Relaxed structures: Pa-3 MgSe2(110) on I41/amd HfSiO4(101)

1 cell of MgSe2(110) on 2 of HfSiO4(101), with [001] along [010]; the film is strained by +1.8% and −2.7% in the plane and +0.5% along its normal. The learned potential PET-MAD placed the film on the substrate, for up to three pairs of terminations. DFT then relaxed up to 6 Å on each side of the interface, with the rest of the substrate held and the rest of the film rigid, and the same atoms of each slab alone.

The interface (20 Hf, 16 Mg, 80 O, 32 Se and 20 Si atoms), relaxed in r2SCAN+rVV10:
168
Lattice="-3.8999 5.2712 0 -7.1246 -5.2712 0 0 0 53.76" pbc="T T F"
O -7.156 -3.673 7.03
O -9.506 -0.499 7.029
O -3.993 -0.499 7.029
O -5.543 1.598 7.03
Hf -8.136 -1.942 7.199
Hf -2.623 -1.941 7.199
O -8.148 2.126 7.489
O -2.636 2.126 7.489
O -6.575 -0.786 7.847
O -1.063 -0.786 7.847
Si -10.746 0.205 7.77
Si -5.234 0.205 7.77
Si -4.17 -3.084 9.067
Si -2.558 2.187 9.067
O -8.348 -2.097 9.213
O -2.836 -2.097 9.213
O -6.721 -4.971 9.449
O -5.108 0.3 9.449
O -5.437 -2.504 9.877
O -7.887 0.805 9.877
O -2.375 0.805 9.877
O -3.824 2.768 9.877
Hf -6.819 -0.966 10.164
Hf -1.307 -0.966 10.164
Hf -5.735 -4.242 11.238
Hf -4.123 1.03 11.238
O -7.164 -2.734 11.587
O -8.611 -0.78 11.587
O -3.099 -0.78 11.587
O -5.552 2.537 11.587
O -5.858 -0.256 11.851
O -0.346 -0.256 11.851
O -4.267 -3.157 12.341
O -2.654 2.115 12.341
Si -8.475 -2.192 12.361
Si -2.963 -2.192 12.361
O -6.027 -4.459 13.483
Si -5.719 -0.153 13.464
Si -0.207 -0.153 13.464
O -4.415 0.812 13.483
O -8.336 -2.089 13.974
O -2.823 -2.089 13.974
O -5.58 -1.559 14.26
O -7.023 0.392 14.26
O -1.51 0.392 14.26
O -3.967 3.712 14.26
Hf -4.575 -3.385 14.566
Hf -2.963 1.886 14.566
Hf -7.331 -1.346 15.669
Hf -1.819 -1.346 15.669
O -6.327 -3.171 15.975
O -8.783 0.149 15.975
O -3.271 0.149 15.975
O -4.714 2.1 15.975
O -3.571 -2.642 16.262
O -1.958 2.629 16.262
Si -6.187 -4.578 16.772
O -5.879 -0.271 16.753
O -0.367 -0.271 16.753
Si -4.575 0.693 16.772
Si -8.944 -2.539 17.875
Si -3.431 -2.539 17.875
O -7.64 -1.574 17.895
O -2.127 -1.574 17.895
O -6.048 -4.475 18.385
O -4.436 0.796 18.385
O -4.735 -1.994 18.672
O -7.192 1.326 18.672
O -1.68 1.326 18.672
O -3.123 3.277 18.672
Hf -6.187 -0.5 18.978
Hf -0.675 -0.5 18.978
Hf -5.044 -3.732 20.081
Hf -3.431 1.54 20.081
O -6.496 -2.237 20.387
O -7.939 -0.286 20.387
O -2.427 -0.286 20.387
O -4.883 3.034 20.387
O -6.795 -5.027 20.673
O -5.183 0.244 20.673
O -3.592 -2.657 21.164
Si -7.8 -1.692 21.183
Si -2.288 -1.692 21.183
O -1.979 2.614 21.164
Si -6.656 -4.925 22.286
O -5.352 -3.96 22.306
Si -5.044 0.347 22.286
O -3.74 1.311 22.306
O -7.664 -1.595 22.803
O -2.152 -1.587 22.794
O -4.908 -1.064 23.075
O -6.358 0.886 23.066
O -0.834 0.895 23.074
O -3.298 4.207 23.069
Hf -3.9 -2.881 23.397
Hf -2.28 2.39 23.404
Hf -6.674 -0.838 24.495
Hf -5.041 4.409 24.471
O -5.653 -2.648 24.837
O -2.566 0.65 24.803
O -8.101 0.68 24.811
O -4.007 2.607 24.811
O -8.47 -2.063 25.143
O -6.73 3.075 25.094
O -6.812 -5.019 25.525
O -5.174 0.248 25.502
Si -5.498 -4.057 25.624
Si -3.86 1.203 25.605
O -6.983 -1.023 26.739
Si -6.617 3.177 26.718
O -5.332 4.192 26.716
Si -8.32 -1.959 26.773
O -9.286 1.222 27.243
O -3.737 1.268 27.217
O -4.102 -1.593 27.377
O -8.108 -3.401 27.47
O -6.407 1.805 27.569
Hf -7.15 -5.186 27.672
O -9.607 -1.439 27.66
Hf -5.399 -0.02 27.66
Mg -8.131 2.012 28.683
Mg -2.645 2.014 28.767
Se -1.528 -0.304 29.814
Se -6.819 -0.507 29.942
Se -4.15 -0.062 30.001
Se -6.283 -2.927 30.257
Se -6.545 2.173 31.212
Se -2.989 2.766 31.459
Se -9.584 -0.229 31.967
Mg -0.898 1.13 32.033
Mg -4.599 -1.538 32.139
Se -6.036 0.711 33.022
Se -2.349 -0.692 33.36
Se -7.505 -2.749 34.282
Mg -8.239 -0.104 34.28
Mg -4.672 2.553 34.306
Se -5.134 -2.749 34.354
Se -3.148 0.507 35.261
Se -3.316 4.461 35.643
Mg -4.502 -1.38 36.597
Se -6.812 0.122 36.597
Mg -0.94 1.252 36.594
Se -6.091 2.382 36.597
Se -2.46 3.316 37.547
Se -5.854 -3.272 37.934
Mg -8.233 -0.064 38.886
Se -3.908 -0.079 38.887
Se -1.531 -0.053 38.884
Mg -4.668 2.567 38.885
Se -6.711 -2.128 39.838
Se -6.879 1.826 40.22
Mg -4.502 -1.383 41.171
Se -9.653 -0.254 41.174
Mg -0.939 1.255 41.175
Se -3.25 2.758 41.174
Se -6.025 0.703 42.147
Se -2.309 -0.623 42.455
Se -7.452 -2.674 43.333
Se -5.086 -2.762 43.419
Mg -4.75 2.661 43.535
Mg -8.169 -0.07 43.581
Se -3.097 0.613 44.366
Se -10.324 -0.876 44.99
Mg -4.5 -1.259 45.397
Mg -8.037 -3.969 45.457
Se -6.207 2.453 45.791
Se -6.76 0.11 45.878
Se -2.35 3.028 46.774

The strained slab of Pa-3 MgSe2(110) alone (16 Mg and 32 Se atoms), relaxed in r2SCAN+rVV10:
48
Lattice="-3.8999 5.2712 0 -7.1246 -5.2712 0 0 0 32" pbc="T T F"
Se -5.648 -3.415 6.947
Se -1.496 -0.047 7.839
Se -3.902 0.099 7.921
Mg -8.26 0.017 8.265
Mg -4.733 2.662 8.334
Se -6.674 -2.181 8.734
Se -6.933 1.882 9.381
Mg -8.039 -4.033 10.143
Mg -4.538 -1.209 10.172
Se -3.16 2.794 10.343
Se -9.64 -0.201 10.415
Se -6.012 0.758 11.279
Se -2.292 -0.571 11.594
Se -7.443 -2.685 12.527
Se -5.072 -2.594 12.515
Mg -8.187 -0.008 12.627
Mg -4.658 2.64 12.592
Se -3.117 0.565 13.519
Se -10.41 -0.752 13.9
Mg -8.033 -3.961 14.852
Mg -4.47 -1.323 14.855
Se -6.781 0.18 14.855
Se -6.06 2.44 14.855
Se -9.554 -1.898 15.805
Se -5.823 -3.214 16.191
Mg -8.202 -0.007 17.144
Se -3.877 -0.022 17.145
Se -1.5 0.004 17.142
Mg -4.636 2.624 17.143
Se -6.679 -2.071 18.096
Se -6.848 1.883 18.478
Mg -8.033 -3.958 19.433
Mg -4.471 -1.326 19.429
Se -9.622 -0.196 19.432
Se -3.219 2.816 19.432
Se -5.994 0.76 20.405
Se -2.278 -0.565 20.713
Se -7.421 -2.616 21.591
Se -5.054 -2.705 21.677
Mg -8.138 -0.012 21.839
Mg -4.719 2.718 21.793
Se -3.066 0.671 22.624
Se -10.293 -0.818 23.248
Mg -8.006 -3.912 23.715
Mg -4.469 -1.201 23.654
Se -6.176 2.511 24.049
Se -6.729 0.167 24.136
Se -2.319 3.086 25.032
